Relaxed surfaces of Si3Al4O12 (I4122)

Miller indices refer to the conventional cell with roughly a = 6.4 Å, c = 17.2 Å. A slab's termination, or an adsorbate's site, needn't be the most stable one. Unless it was free, the lattice is the bulk crystal's, which may come from another functional.

A (103) slab (24 Al, 72 O and 18 Si atoms), relaxed in r2SCAN with the first 47 atoms held:
114
Lattice="6.3682 0 0 -3.1841 12.9662 0 0 0 27.6938" pbc="T T F"
Al 3.184 0.968 11.266
O 0.187 3.736 11.674
O 1.42 10.23 11.663
O 1.385 6.098 11.908
O -1.42 9.955 11.916
Al 4.776 3.894 12.097
O -1.385 5.86 12.127
O 3.265 12.113 12.121
O 4.449 1.973 12.243
O -0.161 12.31 12.158
O 2.997 4.303 12.291
Al 3.184 6.278 12.343
O 0.161 8.136 12.32
O 1.919 1.855 12.352
Si 1.592 3.462 12.494
O 3.104 8.156 12.519
Si 0 6.548 12.637
Si -2.176 9.203 13.175
Al 1.59 9.203 13.175
Si 0 11.858 13.713
O 3.104 10.25 13.832
Si 4.776 1.978 13.857
O 5.103 3.585 13.999
O 0.161 10.27 14.03
Al 3.184 12.128 14.008
O -0.187 1.137 14.059
O 1.265 3.466 14.108
O -0.161 6.096 14.193
O 3.265 6.293 14.229
O -1.385 12.545 14.224
Al 1.592 1.545 14.253
O -1.42 8.451 14.434
O 1.385 12.308 14.442
O 3.371 1.704 14.677
O 1.42 8.176 14.687
Al 0 4.472 15.084
Al -1.59 6.857 15.328
Si 2.176 6.857 15.328
Al 0 9.242 15.573
O 1.42 5.539 15.97
O 3.371 12.011 15.98
O 1.385 1.407 16.215
O 4.948 5.263 16.223
O 4.984 1.169 16.433
O 3.265 7.422 16.428
Al 1.592 12.169 16.403
O -0.161 7.618 16.464
O 3.45 3.781 7.402
O 0.033 8.288 7.451
O -1.462 10.776 7.535
O 1.787 1.679 7.75
O 3.212 8.83 7.86
O 1.408 10.288 7.93
O 0.401 12.638 7.969
Al 2.968 5.326 8.053
O 1.878 6.672 8.139
Si 1.528 8.43 8.13
O 4.477 6.227 8.224
Al -1.54 8.027 8.162
Al 3.238 10.776 8.169
Si -0.044 11.128 8.226
O 3.057 12.744 8.154
Si 2.713 2.812 8.451
Si 0.915 0.846 8.829
Al 4.719 0.646 8.888
O 1.757 3.949 9.175
O -0.218 1.983 9.289
O 3.568 1.94 9.541
Al 0.033 3.802 9.828
O 0.099 5.697 9.774
O 1.304 8.374 9.801
O -0.369 10.684 9.807
Si 4.841 6.074 9.921
O -1.231 7.861 9.944
O 3.296 10.945 9.964
O 1.724 0.227 10.119
O 4.679 4.302 10.137
Al 1.559 6.621 10.061
O 3.243 6.285 10.439
O 1.423 12.797 10.443
Al -0.091 9.147 10.804
Al -1.569 11.552 11.031
Si 2.198 11.504 11.064
O -0.169 12.538 16.482
Al 3.163 1.666 16.648
O 0.173 3.459 16.627
O -1.265 10.105 16.588
O 1.334 10.252 16.62
Si -1.551 11.721 16.72
O 3.015 3.513 16.823
Si -0.008 1.903 16.947
Si 4.101 4.575 17.47
Al 1.45 4.504 17.803
Si 0.042 7.195 18.056
O 3.08 5.648 18.219
Al 3.152 7.516 18.215
Si 1.632 10.16 18.286
O -1.77 11.722 18.34
O 3.221 1.401 18.428
O 0.248 5.677 18.401
O 1.426 7.958 18.425
O 2.04 11.845 18.417
O -0.282 1.419 18.512
Al -1.414 9.784 18.47
O 4.881 3.765 18.592
O -1.388 7.882 18.639
O 3.156 9.495 18.652
O 1.537 3.25 19.131
O 0.214 10.08 19.06
Al -2.918 12.782 19.133
Al 4.616 2.251 19.288
Si 2.237 1.926 19.747
O 1.279 0.702 20.261
O 3.57 2.177 20.676

A (100) slab (32 Al, 96 O and 24 Si atoms), relaxed in r2SCAN with the first 56 atoms held:
152
Lattice="6.3682 0 0 0 17.5359 0 0 0 27.3109" pbc="T T F"
O 4.984 0.841 11.902
O 4.569 3.543 11.902
O 1.764 6.995 11.876
O 1.42 14.925 11.876
O 4.449 9.768 11.983
O 5.103 12.152 11.983
Si 0 0 12.063
Al 3.184 0.399 12.063
Al 0 3.985 12.063
Si 3.184 4.384 12.063
Al 3.184 8.369 12.063
O 1.919 9.768 12.144
O 1.265 12.152 12.144
Al 0 13.551 12.063
O 1.385 0.841 12.225
O 1.8 3.543 12.225
O 4.604 6.995 12.25
O 4.948 14.925 12.25
Si 4.776 10.96 13.071
O 0.081 5.384 13.328
O 3.104 16.536 13.328
O 3.023 5.225 13.448
O 0.161 16.695 13.448
O 3.371 1.773 13.483
O 6.181 2.611 13.483
Al 1.592 2.192 13.653
Al 1.594 6.576 13.655
Si 5.361 6.576 13.655
Al 1.592 10.96 13.658
Al 1.59 15.344 13.655
Si 4.192 15.344 13.655
O 6.181 10.541 13.828
O 3.371 11.379 13.828
O 3.023 7.927 13.863
O 0.161 13.993 13.863
O 0.081 7.768 13.983
O 3.104 14.152 13.983
Si 4.776 2.192 14.24
O 4.604 6.157 15.06
O 1.8 9.609 15.086
O 1.385 12.311 15.086
O 4.948 15.763 15.06
O 1.265 1 15.167
O 1.919 3.384 15.167
Al 3.184 4.783 15.248
Si 3.184 8.768 15.248
Al 0 9.167 15.248
Al 3.184 12.753 15.248
Si 0 13.152 15.248
Al 0 17.137 15.248
O 5.103 1 15.328
O 4.449 3.384 15.328
O 1.764 6.157 15.435
O 4.569 9.609 15.409
O 4.984 12.311 15.409
O 1.42 15.763 15.435
O 2.588 15.741 6.613
O 3.197 2.253 6.938
O 6.11 2.554 6.987
Al 0.956 15.455 7.248
O 0.076 16.89 7.204
Al 1.457 2.259 7.47
O 0.14 13.926 7.563
Si 4.639 2.45 7.711
O 3.475 13.609 7.777
Si 3.374 15.193 7.885
O 2.012 8.717 8.357
O 4.893 9.062 8.385
O 4.073 6.521 8.579
Si 3.528 8.152 8.721
O 4.585 15.912 8.727
Al 5.984 17.416 8.758
O 1.16 1.082 8.865
O 4.854 1.253 8.891
O 1.839 3.458 8.862
O 4.399 3.653 8.856
Al 0.278 8.91 8.943
Si 6.362 13.11 8.929
Al 3.04 4.954 8.965
O 1.903 15.458 8.956
O 1.655 6.051 9.104
O 5.077 12.063 9.129
Al 3.228 12.664 9.208
O 1.396 12.388 9.352
Si 1.547 2.248 9.962
O 6.269 7.621 10.079
O 0.299 10.268 10.196
O 3.118 11.1 10.22
O 6.094 14.065 10.253
Al 4.713 2.326 10.415
O 3.556 8.057 10.35
O 3.4 14.067 10.381
Si 0.995 6.469 10.482
Al 4.744 6.581 10.482
Al 4.912 10.87 10.515
Si 2.286 15.26 10.549
Al 4.839 15.381 10.488
O 6.236 16.759 10.562
O 2.972 1.838 10.657
O 0.128 2.648 10.673
O 3.361 5.259 10.723
O 6.205 5.346 10.827
O 3.257 16.54 10.85
Si 1.631 10.974 10.977
Si 1.553 2.206 16.334
O 6.295 7.772 16.461
O 3.348 14.114 16.484
O 3.056 11.416 16.638
O 6.191 14.027 16.588
O 3.316 7.991 16.748
O 0.212 10.606 16.654
Al 4.641 2.102 16.796
Si 0.898 6.492 16.762
Al 4.713 6.613 16.823
Si 2.19 15.237 16.829
Al 4.808 15.349 16.829
O 6.152 5.299 16.93
Al 4.839 11.094 16.896
O 5.996 16.825 16.961
O 2.885 1.5 17.115
O 0.066 2.332 17.091
O 3.458 5.297 17.058
O 3.283 16.389 17.232
Si 1.637 11.016 17.349
O 1.788 3.62 17.959
Al 6.325 3.896 18.103
O 4.475 3.295 18.182
O 1.529 14.819 18.207
Al 0.144 13.722 18.345
Al 2.906 0.142 18.368
Si 3.19 4.342 18.382
O 1.281 6.69 18.355
O 2.024 9.85 18.446
O 4.698 10.021 18.42
O 1.345 12.226 18.449
O 5.154 12.421 18.455
O 4.967 7.144 18.584
Al 3.569 8.648 18.552
Si 6.024 16.919 18.59
O 5.48 15.289 18.732
O 4.659 0.294 18.926
O 1.172 17.485 18.953
Si 6.178 6.425 19.426
O 6.077 4.841 19.534
Si 4.914 11.218 19.6
O 3.044 5.158 19.748
Al 1.727 11.027 19.841
Al 2.228 6.687 20.063
O 3.108 8.122 20.107
O 3.443 11.322 20.324
O 6.355 11.021 20.373
O 0.596 6.973 20.698

A (101) slab (16 Al, 48 O and 12 Si atoms), relaxed in r2SCAN with the first 28 atoms held:
76
Lattice="6.3682 0 0 -3.1841 9.3282 0 0 0 25.8479" pbc="T T F"
O 0.081 6.646 10.933
O 3.023 6.837 10.875
Al 3.184 3.409 11.103
Si 1.592 0.63 11.166
O 4.604 4.764 11.397
Al 4.776 0.429 11.718
O 1.764 4.636 11.748
O -0.187 9.306 11.734
O 0.187 0.765 12.02
Si 3.184 7.155 12.464
Al 0 7.53 12.6
O 1.8 8 12.599
O 3.345 3.21 12.946
O -1.8 7.89 12.902
O -0.081 3.319 13.113
Si 1.008 4.551 13.212
Al 4.774 4.551 13.212
O -0.081 5.783 13.311
O 4.569 1.212 13.521
O 3.345 5.892 13.478
O 1.8 1.102 13.825
Al 0 1.572 13.824
Si 3.184 1.947 13.96
O 0.187 8.336 14.404
O 1.764 4.465 14.675
Al -1.592 8.672 14.706
O 2.997 9.124 14.69
O 4.604 4.337 15.027
O 0.425 7.652 6.754
O 2.53 5.377 6.865
O -0.076 5.373 7.163
Si 1.265 6.365 7.255
Al -1.159 7.075 7.389
O -2.552 8.098 7.456
O 4.409 3.639 7.577
O 1.585 3.107 7.712
Si 2.924 4.105 7.855
Al -0.228 3.725 7.976
O 3.311 1.247 8.452
O -0.296 1.896 8.565
Al 1.584 1.555 8.762
O 1.751 6.748 8.786
O -1.69 6.462 9.047
Al 3.224 7.904 9.149
Si 4.688 1.279 9.249
O 2.838 4.397 9.509
O 0.098 4.578 9.579
O -1.916 9.245 9.744
O 1.925 9.161 9.914
Si -0.98 5.618 10.226
Al 1.638 5.663 10.217
O 1.882 2.144 10.619
O 4.452 2.063 10.73
Si 1.584 8.487 15.246
Al 3.199 5.708 15.257
O 0.171 2.441 15.496
O 2.978 2.263 15.561
O 1.895 6.965 15.818
O -1.873 7.168 15.803
Si -1.01 3.369 16.172
Al 1.629 3.486 16.18
O 2.876 4.857 16.767
O 1.25 9.108 16.772
O 1.936 0.074 16.922
O 0.054 4.372 16.955
Al 3.33 1.345 17.08
O 4.695 2.464 17.312
Si -1.67 7.862 17.295
Al 1.653 7.323 17.597
O 2.265 2.913 18.024
O -0.295 7.086 17.99
O 3.328 7.651 18.125
Si 2.875 4.469 18.329
Al -0.318 5.3 18.39
O 1.541 5.487 18.796
O 4.369 4.842 18.918

A (105) slab (32 Al, 96 O and 24 Si atoms), relaxed in r2SCAN with the first 71 atoms held:
152
Lattice="6.3682 0 0 -3.1841 18.1751 0 0 0 27.9868" pbc="T T F"
O 1.265 17.38 11.219
O -1.265 17.239 11.297
Al 4.776 1.106 11.533
Al 0 6.537 11.499
O 3.104 12.447 11.652
Si 1.592 0.592 11.816
O 2.997 1.456 11.818
O -1.42 10.557 11.811
O 0.161 12.419 11.849
O 1.385 3.291 11.872
Si 0 14.038 11.918
O 4.984 3.009 12.027
O 1.42 10.229 11.991
Al 3.184 3.363 12.336
Si 2.176 8.797 12.302
Al 4.778 8.797 12.302
Al 3.184 14.23 12.267
O 1.42 7.364 12.613
O -1.385 14.585 12.576
Si 0 3.556 12.686
O 1.385 14.302 12.732
O 0.161 5.174 12.754
O 4.948 7.036 12.793
O 2.997 16.137 12.786
Si 1.592 17.002 12.788
O 3.104 5.146 12.952
Al 0 11.056 13.104
Al -1.592 16.488 13.071
O 5.103 0.355 13.307
O 1.265 0.213 13.384
O 3.265 9.085 13.504
O 0.187 16.541 13.52
O -0.161 9.267 13.586
Al 1.59 6.008 13.838
Si 4.192 6.008 13.838
O -0.161 2.748 14.09
O 3.265 2.93 14.172
O 3.371 13.649 14.156
O 1.265 11.802 14.291
O -1.265 11.661 14.369
Al 0 0.959 14.572
Al 1.592 13.703 14.605
O 3.104 6.869 14.724
O 4.948 4.979 14.883
O 0.161 6.841 14.921
Si -1.592 13.189 14.888
O -0.187 14.053 14.89
O -1.8 15.888 14.944
Si 0 8.46 14.99
O 1.42 4.651 15.063
O 1.8 15.606 15.099
Al 3.184 8.652 15.34
Si 2.176 3.219 15.374
Al 4.778 3.219 15.374
Al 0 15.96 15.408
O -1.385 9.006 15.649
O 1.42 1.786 15.685
O 1.385 8.724 15.804
Si 3.184 16.153 15.758
O -3.023 17.771 15.826
O 4.948 1.458 15.865
O 2.997 10.559 15.858
Si 1.592 11.424 15.86
O -0.081 17.743 16.024
Al -1.592 10.91 16.143
Al 0 5.478 16.176
O 1.919 12.952 16.379
O -1.919 12.81 16.457
O 3.265 3.507 16.576
O 0.187 10.963 16.592
O -0.161 3.689 16.658
O 3.413 2.187 7.347
Al 3.118 3.848 7.604
O 0.13 6.616 7.845
O 4.52 4.732 8.088
O 1.824 4.764 8.215
O 3.644 14.508 8.183
O 3.117 7.042 8.359
Al 4.893 6.832 8.497
Si 3.155 1.29 8.705
Si 1.526 6.576 8.681
O -1.426 8.656 8.807
O -0.37 17.945 8.838
O 1.381 15.854 8.881
O 1.386 8.345 9.107
O 1.747 2.169 9.188
Si 2.308 14.564 9.155
Al 3.154 8.922 9.43
O 4.628 1.512 9.542
Al 0.02 1.885 9.52
O 1.578 13.146 9.453
Al -1.684 14.165 9.539
Si -0.012 9.131 9.623
O 0.353 10.636 9.578
O -0.204 3.636 9.741
Si 4.764 4.494 9.705
O 3.09 10.654 9.824
O -1.431 12.505 9.795
Al 1.587 4.132 10.008
Al 0.21 16.627 9.973
O 1.29 5.928 10.245
O 5.076 5.993 10.189
O 3.377 3.938 10.349
Al 1.461 11.711 10.535
O 3.278 14.791 10.541
O -0.264 14.874 10.465
Si 4.138 11.555 10.781
O 0.21 1.086 11.049
O -0.323 8.279 10.988
O 3.288 8.413 11.126
Si 4.166 0.421 16.939
Al 1.458 0.424 17.132
O 3.303 8.104 17.143
O 2.978 15.309 17.148
O 0.064 15.392 17.157
O 1.366 5.964 17.346
O 5.174 6.401 17.322
Al 1.647 7.708 17.558
Al 3.197 13.589 17.667
Si 4.872 8.129 17.807
O 1.744 17.533 17.843
O 3.122 1.348 17.879
O 0.139 8.493 17.937
O -1.626 9.935 17.985
O 0.315 1.416 18.09
Si 0.01 2.947 18.13
O -1.753 17.123 18.133
Al 3.227 3.15 18.33
Al 0.138 10.315 18.319
Al 1.521 15.848 18.27
Si -0.909 15.834 18.461
O 1.431 3.659 18.685
O -1.794 14.421 18.745
O 4.969 3.438 18.824
Si 1.57 5.485 18.978
Al 4.883 5.66 18.999
O 1.857 10.042 18.973
O 1.905 13.995 18.999
O 0.085 11.996 19.053
O 3.708 12.067 19.074
O 3.19 5.045 19.198
O 1.923 7.238 19.358
O 4.53 7.562 19.373
O 0.269 15.975 19.533
Al -1.301 13.027 19.637
O 0.113 5.52 19.701
Al 3.075 8.411 19.858
Si 2.824 10.978 19.934
Si 1.058 13.04 20.029
O 3.536 9.808 20.778
O 1.989 12.012 20.872
O -0.201 13.554 20.878
